Relaxed point defects in CsAgCO3 (Ibca)

Each is one defect in a periodic cell, named by the atoms that it adds and removes. Nearby atoms may have rearranged, and its site needn't be the most stable one. Unless it was free, the lattice is the bulk crystal's, which may come from another functional.

Cs in place of one O atom (Ag16C16Cs17O47, charge +2, atomic moments summing to 0.8 μB), loosely relaxed in r2SCAN:
96
Lattice="3.1064 3.1458 -10.8037 12.4255 0 0 6.2127 -12.5833 0" pbc="T T T"
Ag 10.694 -2.225 -10.756
Ag 16.477 -1.37 -10.764
Ag 13.439 -0.665 -10.741
Ag 8.809 -7.571 -10.4
Ag 13.138 -3.813 -10.419
O 5.21 -2.178 -9.176
O 19.317 -7.056 -9.033
O 8.456 -3.911 -8.955
O 6.956 -0.719 -8.982
O 3.897 0.958 -9.002
O 11.567 -8.7 -8.912
O 17.748 -8.713 -8.888
O 13.137 -7.049 -8.917
O 9.947 -5.64 -8.919
O 10.099 0.745 -8.9
O 8.499 2.378 -8.918
O 14.671 2.542 -8.928
O 15.828 -5.459 -8.79
O 11.432 -2.412 -8.793
O 12.994 -0.747 -8.726
O 14.286 -3.794 -8.611
C 6.059 -1.503 -8.447
C 12.35 -7.864 -8.288
C 18.575 -7.89 -8.326
C 9.171 -4.773 -8.303
C 9.295 1.563 -8.283
C 3.079 1.725 -8.336
C 15.138 -4.656 -8.078
C 12.211 -1.598 -8.129
O 6.023 -1.595 -7.175
O 18.681 -7.862 -7.062
Cs 5.958 -4.678 -7.128
O 3.086 1.674 -7.066
O 12.326 -7.853 -7.01
Cs 15.481 -7.831 -7.004
O 9.131 -4.787 -7.031
Cs 9.107 -1.592 -6.955
Cs 15.408 -1.499 -6.964
Cs 6.21 1.546 -6.997
O 9.284 1.567 -7.007
O 12.207 -1.635 -6.858
Cs 12.373 1.595 -6.92
Cs 9.266 -7.848 -6.831
Cs 12.182 -4.756 -6.828
O 15.252 -4.632 -6.793
Cs 12.492 -7.957 -4.122
Cs 15.684 -11.108 -3.952
Cs 9.486 -10.926 -3.976
Cs 6.333 -7.878 -3.954
O 15.544 -7.781 -3.967
Cs 6.253 -1.567 -3.994
O 12.55 -10.937 -3.851
Cs 9.276 -4.769 -3.919
O 6.266 -4.713 -3.879
Cs 15.626 -4.64 -3.883
O 9.35 -1.672 -3.865
O 3.167 -1.478 -3.914
Cs 12.468 -1.509 -3.875
O 18.771 -10.998 -3.841
O 9.498 -7.821 -3.755
C 15.744 -7.907 -2.717
O 12.855 -5.064 -2.725
C 12.544 -11.007 -2.576
C 18.905 -11.028 -2.567
C 6.248 -4.698 -2.602
C 9.316 -1.634 -2.59
C 3.184 -1.461 -2.641
C 9.38 -7.825 -2.478
O 7.398 -11.834 -2.077
O 15.137 -8.878 -2.086
O 16.519 -7.063 -2.099
O 13.278 -11.909 -1.995
O 7.03 -5.518 -1.955
O 5.459 -3.862 -1.99
O 8.505 -2.437 -1.96
O 2.343 -2.229 -1.998
O 10.1 -0.798 -1.972
O 4.036 -0.693 -2.028
O 11.812 -10.167 -1.89
O 8.523 -8.646 -1.939
O 18.158 -10.298 -1.808
O 10.116 -7.023 -1.77
C 12.333 -4.421 -1.808
O 11.275 -3.72 -1.845
Cs 13.074 -7.626 -0.515
Ag 8.193 -11.691 -0.167
Ag 15.682 -9.608 -0.197
Ag 4.864 -7.124 -0.168
Ag 4.703 -3.979 -0.061
Ag 1.632 -1.906 -0.081
Ag 4.734 -0.879 -0.079
Ag 13.88 -11.881 -0.015
Ag 10.899 -10.435 -0.003
Ag 7.667 -8.56 -0.041
Ag 7.701 -2.284 -0.045
Ag 10.768 -0.828 -0.022

Ag in place of one O atom (Ag17C16Cs16O47, charge +1), loosely relaxed in r2SCAN:
96
Lattice="3.1064 3.1458 -10.8037 12.4255 0 0 6.2127 -12.5833 0" pbc="T T T"
Ag 13.957 -7.266 -10.802
Ag 10.871 -2.27 -10.771
Ag 13.6 -0.619 -10.784
Ag 8.062 -0.778 -10.749
Ag 13.175 -4.371 -10.558
O 14.85 -3.836 -9.095
O 5.663 -2.316 -9.055
O 11.623 -8.653 -8.88
O 17.822 -8.66 -8.886
O 13.223 -7.021 -8.874
O 19.424 -7.028 -8.895
O 10.166 -5.547 -8.878
O 16.374 -5.532 -8.922
O 8.562 -3.924 -8.922
O 3.917 0.824 -8.933
O 10.123 0.763 -8.885
O 8.522 2.395 -8.886
O 14.72 2.434 -8.895
O 11.656 -2.474 -8.841
O 7.266 -0.703 -8.838
O 13.099 -0.709 -8.768
C 15.563 -4.686 -8.376
C 18.619 -7.839 -8.267
C 9.354 -4.724 -8.273
C 6.387 -1.537 -8.326
C 3.11 1.618 -8.29
C 9.323 1.58 -8.259
C 12.411 -7.837 -8.25
C 12.399 -1.626 -8.175
O 15.445 -4.653 -7.11
Cs 15.617 -1.514 -7.083
Cs 9.278 -7.868 -6.957
Cs 15.523 -7.855 -6.984
O 12.407 -7.829 -6.972
O 18.614 -7.826 -6.989
Cs 6.236 -4.666 -7.016
O 9.346 -4.708 -6.994
O 6.268 -1.55 -7.048
O 3.112 1.593 -7.011
Cs 6.22 1.575 -6.97
O 9.328 1.587 -6.982
Cs 12.412 -4.766 -6.871
O 12.436 -1.704 -6.902
Cs 9.352 -1.571 -6.881
Cs 12.417 1.598 -6.928
Cs 15.651 -4.628 -4.058
Cs 9.283 -11.062 -3.905
Cs 15.511 -10.982 -3.883
Cs 6.084 -7.862 -3.95
O 9.171 -7.919 -3.875
O 15.449 -7.702 -3.884
O 6.283 -4.729 -3.852
O 3.162 -1.595 -3.873
Cs 6.271 -1.58 -3.931
O 9.358 -1.6 -3.851
O 12.397 -11.055 -3.845
O 18.606 -11.048 -3.843
Cs 12.269 -7.984 -3.847
Cs 9.378 -4.785 -3.82
Cs 12.476 -1.611 -3.817
O 12.823 -5.139 -3.069
C 12.401 -11.068 -2.567
C 18.611 -11.03 -2.567
C 9.08 -7.949 -2.598
C 15.423 -7.732 -2.613
C 6.269 -4.716 -2.574
C 3.18 -1.603 -2.594
C 9.347 -1.573 -2.574
O 8.22 -8.774 -2.056
O 13.231 -11.857 -1.95
O 17.813 -10.203 -1.95
O 14.688 -8.618 -2.015
O 5.469 -3.885 -1.967
O 2.388 -2.43 -1.963
O 3.977 -0.79 -1.971
O 10.124 -0.73 -1.959
O 6.983 -11.842 -1.932
O 11.577 -10.279 -1.936
O 9.835 -7.176 -1.887
O 16.139 -6.858 -1.935
O 7.047 -5.533 -1.927
C 12.39 -4.837 -1.937
O 8.558 -2.395 -1.939
O 11.582 -3.824 -1.801
Ag 14.857 -5.109 -0.483
Ag 12.369 -6.005 -0.188
Ag 7.493 -8.679 -0.106
Ag 14.015 -8.555 -0.053
Ag 4.664 -7.167 -0.053
Ag 7.751 -11.696 -0.006
Ag 13.974 -11.703 -0.018
Ag 17.066 -10.319 -0.019
Ag 1.619 -2.213 -0.037
Ag 7.779 -2.234 -0.011
Ag 4.699 -0.901 -0.024
Ag 10.861 -0.812 -0.02

Ag in place of one O atom (Ag17C16Cs16O47, charge +3), loosely relaxed in r2SCAN:
96
Lattice="3.1064 3.1458 -10.8037 12.4255 0 0 6.2127 -12.5833 0" pbc="T T T"
Ag 11.106 -5.471 -10.792
Ag 10.821 -2.235 -10.767
Ag 7.711 2.251 -10.8
Ag 13.365 -0.562 -10.727
Ag 15.903 -1.828 -10.482
O 5.286 -2.312 -9.07
O 16.305 -5.51 -8.959
O 8.674 -3.973 -9.01
O 14.844 -3.746 -9.006
O 11.651 -8.686 -8.937
O 17.842 -8.671 -8.941
O 13.226 -7.027 -8.949
O 19.443 -7.037 -8.945
O 10.321 -5.545 -8.878
O 6.998 -0.797 -8.916
O 3.796 0.669 -8.935
O 10.045 0.723 -8.884
O 8.474 2.384 -8.887
O 14.678 2.364 -8.923
O 11.579 -2.371 -8.829
O 13.098 -0.677 -8.682
C 6.101 -1.533 -8.352
C 12.435 -7.851 -8.318
C 18.636 -7.847 -8.32
C 9.451 -4.742 -8.316
C 15.58 -4.632 -8.349
C 3.026 1.531 -8.303
C 9.256 1.553 -8.258
C 12.313 -1.562 -8.128
Cs 6.28 -4.724 -7.078
O 15.549 -4.599 -7.081
O 5.973 -1.551 -7.097
Cs 9.312 -7.89 -7.031
Cs 15.541 -7.867 -7.025
O 12.432 -7.835 -7.043
O 18.625 -7.827 -7.043
O 9.375 -4.737 -7.039
Cs 12.485 -4.73 -7.034
O 3.063 1.536 -7.034
Cs 6.167 1.585 -6.968
O 9.252 1.551 -6.984
Cs 9.198 -1.595 -6.935
O 12.296 -1.634 -6.857
Cs 12.338 1.645 -6.912
Cs 15.411 -1.513 -6.788
Cs 12.407 -7.988 -4.043
Cs 6.256 -7.911 -4.005
Cs 9.218 -4.781 -3.992
Cs 15.639 -4.673 -3.988
Cs 9.302 -11.036 -3.89
O 12.41 -11.033 -3.877
Cs 15.514 -11.032 -3.901
O 9.355 -7.864 -3.881
O 15.616 -7.838 -3.871
Cs 6.164 -1.566 -3.883
Cs 12.351 -1.477 -3.857
O 18.619 -10.996 -3.846
O 6.251 -4.772 -3.834
O 9.26 -1.667 -3.832
O 3.023 -1.611 -3.809
C 12.414 -11.025 -2.6
C 18.624 -10.97 -2.571
C 9.385 -7.869 -2.608
C 15.453 -7.827 -2.616
C 6.199 -4.762 -2.562
C 9.257 -1.628 -2.558
O 12.973 -5.228 -2.501
C 3.017 -1.604 -2.534
O 14.608 -8.633 -2.059
O 13.193 -11.852 -1.967
O 11.632 -10.18 -1.983
O 17.855 -10.112 -1.958
O 8.599 -8.674 -1.962
O 10.213 -7.05 -2.01
O 5.426 -3.905 -1.967
O 10.031 -0.776 -1.952
O 6.967 -11.808 -1.934
O 16.15 -6.948 -1.902
O 6.921 -5.635 -1.894
O 11.269 -3.851 -1.851
O 8.483 -2.461 -1.91
O 2.19 -2.42 -1.928
O 3.815 -0.804 -1.903
C 12.233 -4.625 -1.758
Ag 5.491 -7.294 -0.373
Ag 13.961 -11.709 -0.05
Ag 10.878 -10.324 -0.063
Ag 13.83 -8.675 -0.129
Ag 10.939 -7.197 -0.092
Ag 15.341 -6.193 -0.1
Ag 7.767 -11.687 -0.037
Ag 17.096 -10.296 -0.048
Ag 4.772 -3.961 -0.005
Ag 1.453 -2.266 -0.023
Ag 7.658 -2.252 -0.014
Ag 10.759 -0.809 -0.017

Ag in place of one O atom (Ag17C16Cs16O47, charge -1), loosely relaxed in r2SCAN:
96
Lattice="3.1064 3.1458 -10.8037 12.4255 0 0 6.2127 -12.5833 0" pbc="T T T"
Ag 4.685 0.672 -10.783
Ag 10.907 0.87 -10.789
Ag 7.736 2.185 -10.773
Ag 7.849 -0.899 -10.534
Ag 17.86 -2.422 -10.119
O 16.133 -5.625 -8.958
O 8.486 -3.935 -8.962
O 13.33 -0.775 -8.985
O 17.83 -8.764 -8.915
O 11.567 -8.601 -8.884
O 19.435 -7.141 -8.937
O 13.212 -7.02 -8.882
O 10.103 -5.546 -8.921
O 11.698 -2.368 -8.919
O 10.181 0.727 -8.851
O 14.808 2.318 -8.897
O 8.578 2.355 -8.878
O 14.578 -3.968 -8.831
O 4.021 0.726 -8.809
O 7.358 -0.582 -8.504
C 18.637 -7.949 -8.305
C 12.373 -7.791 -8.261
C 15.416 -4.801 -8.269
C 9.269 -4.743 -8.321
C 12.546 -1.575 -8.331
C 3.184 1.534 -8.233
C 9.38 1.552 -8.237
O 5.882 -2.243 -8.033
C 6.645 -1.284 -7.652
O 12.606 -1.58 -7.051
Cs 9.293 -7.884 -6.981
Cs 15.509 -7.876 -6.99
O 18.644 -7.946 -7.025
O 12.348 -7.76 -6.981
Cs 6.136 -4.876 -7.015
O 9.234 -4.758 -7.039
O 15.507 -4.778 -6.981
Cs 12.369 -4.699 -6.982
Cs 15.636 -1.62 -6.976
Cs 12.492 1.535 -6.986
O 3.147 1.563 -6.953
O 9.405 1.59 -6.962
Cs 6.264 1.803 -6.876
Cs 9.606 -1.62 -6.827
O 6.727 -1.007 -6.408
Cs 6.177 -7.921 -3.973
O 15.442 -7.946 -3.975
Cs 8.995 -4.759 -4.024
O 12.098 -4.627 -4.019
Cs 15.492 -11.086 -3.927
Cs 9.334 -11.045 -3.88
O 18.658 -11.044 -3.91
O 9.279 -7.895 -3.898
Cs 12.373 -7.834 -3.857
Cs 12.423 -1.543 -3.924
O 12.411 -10.943 -3.843
Cs 15.376 -4.78 -3.797
O 3.07 -1.584 -3.825
O 9.297 -1.592 -3.846
O 5.95 -4.765 -3.748
Cs 6.149 -1.601 -3.657
C 11.95 -4.596 -2.757
C 15.565 -8.013 -2.691
C 12.402 -10.961 -2.566
C 18.64 -11.04 -2.629
C 9.243 -7.885 -2.616
C 9.312 -1.593 -2.571
C 6.035 -4.784 -2.469
C 3.031 -1.605 -2.545
O 11.066 -3.737 -2.292
O 16.454 -7.236 -2.134
O 7.023 -11.837 -1.99
O 17.816 -10.244 -2.019
O 14.83 -8.828 -2.013
O 8.432 -8.708 -2.013
O 10.006 -7.056 -1.973
O 2.211 -2.426 -1.963
O 10.131 -0.792 -1.951
O 13.184 -11.795 -1.947
O 11.598 -10.152 -1.938
O 6.91 -5.577 -1.916
O 8.481 -2.374 -1.941
O 3.807 -0.797 -1.878
O 5.258 -4.007 -1.778
Ag 13.074 -5.554 -1.27
Ag 10.611 -3.947 -0.246
Ag 17.06 -10.383 -0.084
Ag 7.7 -8.56 -0.07
Ag 13.848 -7.962 -0.125
Ag 4.569 -7.246 -0.1
Ag 7.738 -11.658 -0.037
Ag 13.944 -11.729 -0.024
Ag 10.869 -10.287 0
Ag 10.857 -7.17 -0.04
Ag 7.77 -5.407 -0.03
Ag 10.935 -0.954 -0.032

Ag in place of one O atom (Ag17C16Cs16O47, charge -3), loosely relaxed in r2SCAN:
96
Lattice="3.1064 3.1458 -10.8037 12.4255 0 0 6.2127 -12.5833 0" pbc="T T T"
Ag 14.234 -6.926 -10.772
Ag 14.276 -3.968 -10.76
Ag 7.286 -1.069 -10.793
Ag 17.714 -2.747 -9.966
O 3.72 0.875 -9.055
O 11.623 -8.554 -8.996
O 13.346 -0.792 -8.966
O 8.515 2.258 -8.962
O 17.727 -8.691 -8.942
O 19.396 -7.137 -8.949
O 13.293 -7.002 -8.866
O 10.103 -5.567 -8.934
O 8.469 -3.979 -8.9
O 11.786 -2.452 -8.937
O 10.157 0.675 -8.915
O 14.516 2.447 -8.888
O 16.218 -5.644 -8.535
O 14.666 -3.982 -8.472
O 7.293 -0.808 -8.391
C 2.976 1.627 -8.351
C 18.591 -7.939 -8.326
C 12.429 -7.792 -8.316
C 9.281 -4.783 -8.297
C 12.573 -1.616 -8.329
C 9.326 1.477 -8.315
C 15.481 -4.807 -7.887
O 5.822 -2.445 -7.867
C 6.577 -1.444 -7.532
O 3.051 1.64 -7.059
Cs 6.141 1.665 -7.106
O 18.639 -8 -7.045
Cs 9.295 -7.893 -7.041
O 12.369 -7.837 -7.031
O 9.29 -4.81 -7.012
O 12.575 -1.596 -7.047
Cs 15.651 -1.513 -6.959
O 9.331 1.517 -7.036
Cs 12.398 1.513 -7.019
Cs 15.479 -7.962 -6.911
Cs 12.381 -4.738 -6.939
Cs 9.563 -1.678 -6.91
Cs 6.19 -4.964 -6.783
O 15.539 -4.782 -6.584
O 6.607 -1.101 -6.29
Cs 15.486 -11.089 -4.024
Cs 9.34 -10.925 -3.976
O 18.645 -10.938 -3.993
Cs 6.151 -7.832 -4.004
Cs 9.139 -4.726 -4.009
O 12.281 -4.573 -3.977
Cs 12.395 -1.452 -3.999
O 12.434 -10.91 -3.945
O 15.403 -7.951 -3.866
O 9.264 -7.822 -3.889
Cs 12.327 -7.806 -3.866
O 9.316 -1.591 -3.903
O 3.043 -1.389 -3.907
O 6.069 -4.701 -3.694
Cs 15.495 -4.624 -3.621
Cs 6.127 -1.572 -3.58
C 12.421 -10.917 -2.665
C 18.639 -10.937 -2.707
C 12.145 -4.55 -2.709
C 15.643 -8.071 -2.6
C 9.14 -7.812 -2.6
C 9.328 -1.577 -2.627
C 2.927 -1.364 -2.618
C 6.289 -4.748 -2.425
O 11.249 -3.7 -2.244
O 7.04 -11.72 -2.086
O 17.804 -10.162 -2.092
O 8.316 -8.696 -2.082
O 16.47 -7.197 -2.08
O 13.244 -11.708 -2.036
O 11.586 -10.147 -2.041
O 7.105 -5.679 -1.999
O 8.55 -2.396 -1.986
O 2.007 -2.013 -2.025
O 10.1 -0.725 -2.016
O 3.793 -0.622 -1.955
O 15.111 -9.006 -1.902
O 9.787 -6.976 -1.88
O 5.758 -3.9 -1.618
Ag 13.161 -5.679 -1.25
Ag 7.808 -11.58 -0.151
Ag 16.919 -10.295 -0.171
Ag 13.635 -8.252 -0.153
Ag 10.762 -3.935 -0.198
Ag 13.919 -11.565 -0.078
Ag 7.59 -8.569 -0.13
Ag 4.629 -7.232 -0.065
Ag 8.02 -5.545 -0.117
Ag 14.079 -3.299 -0.077
Ag 7.795 -2.334 -0.049
Ag 4.507 -1.059 -0.041
Ag 10.733 -0.828 -0.039

Ag in place of one O atom (Ag17C16Cs16O47, charge +2, atomic moments summing to 0.8 μB), relaxed in r2SCAN:
96
Lattice="3.1064 3.1458 -10.8037 12.4255 0 0 6.2127 -12.5833 0" pbc="T T T"
Ag 11.114 -5.486 -10.777
Ag 10.825 -2.24 -10.766
Ag 13.402 -0.604 -10.755
Ag 15.992 -1.892 -10.594
O 5.305 -2.331 -9.068
O 8.682 -3.973 -8.991
O 14.807 -3.786 -8.956
O 11.643 -8.67 -8.92
O 17.836 -8.661 -8.937
O 13.228 -7.023 -8.93
O 19.447 -7.038 -8.94
O 10.327 -5.547 -8.856
O 16.306 -5.514 -8.932
O 6.999 -0.795 -8.914
O 3.81 0.718 -8.918
O 10.041 0.726 -8.883
O 8.465 2.382 -8.886
O 14.665 2.382 -8.904
O 11.552 -2.381 -8.814
O 13.069 -0.682 -8.71
C 6.107 -1.542 -8.353
C 12.432 -7.842 -8.3
C 18.636 -7.844 -8.315
C 9.457 -4.742 -8.295
C 15.565 -4.651 -8.313
C 3.027 1.556 -8.284
C 9.25 1.554 -8.257
C 12.299 -1.562 -8.134
Cs 6.276 -4.715 -7.069
O 5.98 -1.555 -7.095
Cs 9.314 -7.884 -7.015
Cs 15.534 -7.867 -7.017
O 12.43 -7.829 -7.023
O 18.625 -7.826 -7.037
O 9.38 -4.737 -7.017
Cs 12.489 -4.719 -6.995
O 15.558 -4.631 -7.04
O 3.049 1.558 -7.01
Cs 6.153 1.586 -6.977
O 9.247 1.553 -6.981
Cs 9.199 -1.599 -6.933
O 12.297 -1.626 -6.86
Cs 12.34 1.63 -6.921
Cs 15.408 -1.514 -6.847
Cs 6.241 -7.905 -3.999
Cs 12.382 -7.948 -4.009
Cs 9.26 -4.781 -3.955
Cs 15.604 -4.664 -3.956
Cs 9.297 -11.031 -3.894
O 12.407 -11.025 -3.881
Cs 15.51 -11.037 -3.904
O 18.61 -11.006 -3.853
O 9.322 -7.874 -3.882
O 15.598 -7.86 -3.878
Cs 6.174 -1.568 -3.902
O 6.249 -4.773 -3.839
O 3.057 -1.59 -3.833
O 9.273 -1.65 -3.842
Cs 12.375 -1.534 -3.823
O 12.888 -5.162 -2.714
C 12.413 -11.019 -2.604
C 18.615 -10.977 -2.577
C 9.343 -7.882 -2.606
C 15.453 -7.843 -2.62
C 6.2 -4.761 -2.566
C 3.065 -1.581 -2.555
C 9.256 -1.616 -2.567
O 13.202 -11.841 -1.975
O 11.629 -10.182 -1.981
O 17.837 -10.123 -1.968
O 8.553 -8.695 -1.969
O 14.593 -8.625 -2.049
O 10.158 -7.068 -1.993
O 5.429 -3.903 -1.97
O 10.036 -0.776 -1.95
O 6.962 -11.805 -1.936
O 16.186 -6.987 -1.918
O 6.923 -5.632 -1.898
O 11.264 -3.843 -1.871
O 2.256 -2.39 -1.928
O 8.459 -2.433 -1.932
O 3.875 -0.775 -1.939
C 12.251 -4.637 -1.807
Ag 5.518 -7.332 -0.364
Ag 13.963 -11.7 -0.053
Ag 10.877 -10.326 -0.052
Ag 13.796 -8.65 -0.117
Ag 10.891 -7.201 -0.058
Ag 15.402 -6.225 -0.097
Ag 7.76 -11.679 -0.03
Ag 17.098 -10.302 -0.048
Ag 4.765 -3.948 -0.007
Ag 7.666 -2.254 -0.015
Ag 1.495 -2.228 -0.014
Ag 4.622 -0.883 -0.012
Ag 10.77 -0.827 -0.012

Ag in place of one O atom (Ag17C16Cs16O47, charge -2, atomic moments summing to 0.6 μB), loosely relaxed in r2SCAN:
96
Lattice="3.1064 3.1458 -10.8037 12.4255 0 0 6.2127 -12.5833 0" pbc="T T T"
Ag 7.497 -1.054 -10.64
Ag 17.773 -2.722 -9.947
O 13.338 -0.778 -8.965
O 3.822 0.876 -9.012
O 17.764 -8.736 -8.932
O 11.583 -8.532 -8.948
O 19.404 -7.149 -8.936
O 13.263 -6.99 -8.883
O 10.125 -5.541 -8.914
O 8.467 -3.977 -8.934
O 11.738 -2.401 -8.929
O 10.167 0.71 -8.897
O 8.546 2.318 -8.939
O 14.584 2.42 -8.88
O 16.19 -5.638 -8.746
O 14.631 -3.98 -8.685
O 7.302 -0.701 -8.435
C 18.604 -7.962 -8.313
C 12.398 -7.759 -8.295
C 9.281 -4.758 -8.302
C 12.56 -1.594 -8.324
C 9.349 1.523 -8.293
C 3.047 1.616 -8.326
C 15.454 -4.799 -8.092
O 5.894 -2.383 -7.857
C 6.615 -1.357 -7.549
O 18.635 -8 -7.032
Cs 9.287 -7.88 -7.005
Cs 15.49 -7.922 -6.958
O 12.358 -7.763 -7.013
O 9.268 -4.766 -7.019
O 12.592 -1.598 -7.043
Cs 15.657 -1.516 -6.994
Cs 12.438 1.509 -6.989
O 3.095 1.629 -7.034
O 9.353 1.559 -7.017
Cs 6.169 1.77 -7.041
Cs 12.384 -4.692 -6.947
Cs 9.588 -1.647 -6.88
Cs 6.17 -4.968 -6.85
O 15.521 -4.76 -6.8
O 6.672 -0.986 -6.324
Cs 15.465 -11.098 -4
Cs 9.321 -10.963 -3.95
Cs 6.165 -7.882 -3.966
Cs 9.1 -4.741 -4.004
O 12.25 -4.633 -3.957
O 18.616 -10.982 -3.946
O 12.404 -10.919 -3.894
O 15.432 -7.918 -3.949
O 9.272 -7.846 -3.885
Cs 12.36 -7.815 -3.876
O 9.323 -1.611 -3.879
Cs 12.427 -1.5 -3.935
O 3.074 -1.43 -3.883
O 6.049 -4.77 -3.758
Cs 15.447 -4.656 -3.692
Cs 6.153 -1.605 -3.625
C 18.605 -10.976 -2.663
C 15.565 -8.03 -2.669
C 12.101 -4.602 -2.692
C 12.404 -10.934 -2.617
C 9.21 -7.842 -2.599
C 9.328 -1.591 -2.604
C 3.009 -1.427 -2.592
C 6.164 -4.783 -2.476
O 11.209 -3.743 -2.239
O 17.758 -10.204 -2.053
O 16.426 -7.229 -2.095
O 7.014 -11.743 -2.031
O 13.206 -11.749 -1.997
O 11.595 -10.134 -1.983
O 14.882 -8.898 -2.008
O 8.395 -8.692 -2.029
O 7.02 -5.627 -1.957
O 8.525 -2.393 -1.965
O 2.139 -2.132 -1.981
O 10.113 -0.755 -1.989
O 3.863 -0.653 -1.954
O 9.932 -7.015 -1.922
O 5.47 -3.975 -1.752
Ag 13.158 -5.651 -1.2
Ag 10.72 -3.933 -0.197
Ag 13.928 -11.65 -0.056
Ag 7.756 -11.569 -0.095
Ag 16.987 -10.359 -0.113
Ag 7.672 -8.539 -0.083
Ag 13.685 -8.212 -0.135
Ag 4.592 -7.285 -0.085
Ag 7.882 -5.454 -0.068
Ag 10.951 -10.226 -0.005
Ag 11.025 -7.172 -0.015
Ag 1.735 -3.296 -0.033
Ag 7.822 -2.283 -0.017
Ag 4.617 -0.944 -0.043
Ag 10.781 -0.864 -0.022

C in place of one O atom (Ag16C17Cs16O47, charge +2), loosely relaxed in r2SCAN:
96
Lattice="3.1064 3.1458 -10.8037 12.4255 0 0 6.2127 -12.5833 0" pbc="T T T"
Ag 10.8 -2.227 -10.78
Ag 4.718 0.862 -10.788
Ag 10.918 0.909 -10.792
Ag 7.908 -0.868 -10.734
Ag 16.766 -2.145 -10.366
O 11.748 -8.637 -8.993
O 16.36 -5.492 -8.955
O 14.625 -4.002 -9.008
O 17.863 -8.657 -8.907
O 13.324 -6.978 -8.93
O 19.48 -7.044 -8.916
O 10.204 -5.499 -8.917
O 8.578 -3.893 -8.922
O 5.746 -2.438 -8.889
O 11.641 -2.387 -8.876
O 13.285 -0.799 -8.851
O 3.969 0.703 -8.875
O 10.242 0.761 -8.853
O 14.789 2.333 -8.9
O 8.628 2.38 -8.914
O 7.212 -0.707 -8.788
C 15.494 -4.742 -8.357
C 18.68 -7.855 -8.286
C 12.515 -7.82 -8.342
C 9.375 -4.703 -8.299
C 3.158 1.524 -8.263
C 9.411 1.575 -8.258
C 6.422 -1.559 -8.202
C 12.467 -1.621 -8.238
Cs 9.372 -7.889 -7.065
O 12.494 -7.832 -7.066
O 15.467 -4.696 -7.088
Cs 15.6 -7.878 -6.966
O 18.696 -7.863 -7.009
Cs 6.238 -4.735 -6.973
O 9.359 -4.725 -7.02
O 12.515 -1.651 -6.966
O 3.156 1.533 -6.988
Cs 6.284 1.596 -6.987
O 9.381 1.583 -6.983
Cs 12.413 -4.749 -6.949
Cs 9.414 -1.555 -6.878
Cs 15.633 -1.586 -6.887
O 6.331 -1.548 -6.931
Cs 12.481 1.593 -6.926
Cs 12.458 -8.013 -4.101
Cs 9.137 -4.739 -4.067
Cs 9.3 -11.061 -3.909
O 12.408 -11.039 -3.851
Cs 15.524 -11.02 -3.889
O 18.614 -11.04 -3.873
Cs 6.196 -7.882 -3.897
O 9.322 -7.876 -3.921
O 15.532 -7.833 -3.889
Cs 6.212 -1.575 -3.855
Cs 12.438 -1.568 -3.868
O 6.15 -4.747 -3.831
Cs 15.503 -4.713 -3.822
O 3.097 -1.6 -3.824
O 9.332 -1.604 -3.827
O 12.538 -5.223 -3.002
C 9.387 -7.88 -2.655
C 12.397 -10.99 -2.578
C 18.62 -11.024 -2.595
C 15.507 -7.843 -2.611
C 6.188 -4.732 -2.553
C 9.327 -1.58 -2.553
C 3.097 -1.596 -2.546
O 10.295 -7.083 -2.128
O 6.988 -11.842 -1.965
O 17.835 -10.191 -1.976
O 11.587 -10.142 -2.001
O 8.611 -8.631 -1.954
O 14.653 -8.634 -2.021
O 16.308 -7.06 -1.955
C 11.909 -4.815 -2.017
O 11.112 -3.778 -2.04
O 13.181 -11.779 -1.909
O 7.036 -5.515 -1.944
O 5.383 -3.935 -1.916
O 2.281 -2.407 -1.929
O 8.503 -2.375 -1.923
O 3.894 -0.789 -1.916
O 10.134 -0.77 -1.932
C 11.989 -5.319 -0.642
Ag 10.985 -7.206 -0.206
Ag 7.799 -11.651 -0.073
Ag 10.906 -10.229 -0.06
Ag 13.991 -8.524 -0.076
Ag 10.443 -3.844 -0.064
Ag 13.965 -11.627 -0.004
Ag 17.099 -10.315 -0.046
Ag 7.836 -8.489 -0.034
Ag 4.67 -7.194 -0.03
Ag 4.718 -0.943 -0.014
Ag 10.9 -0.861 -0.009
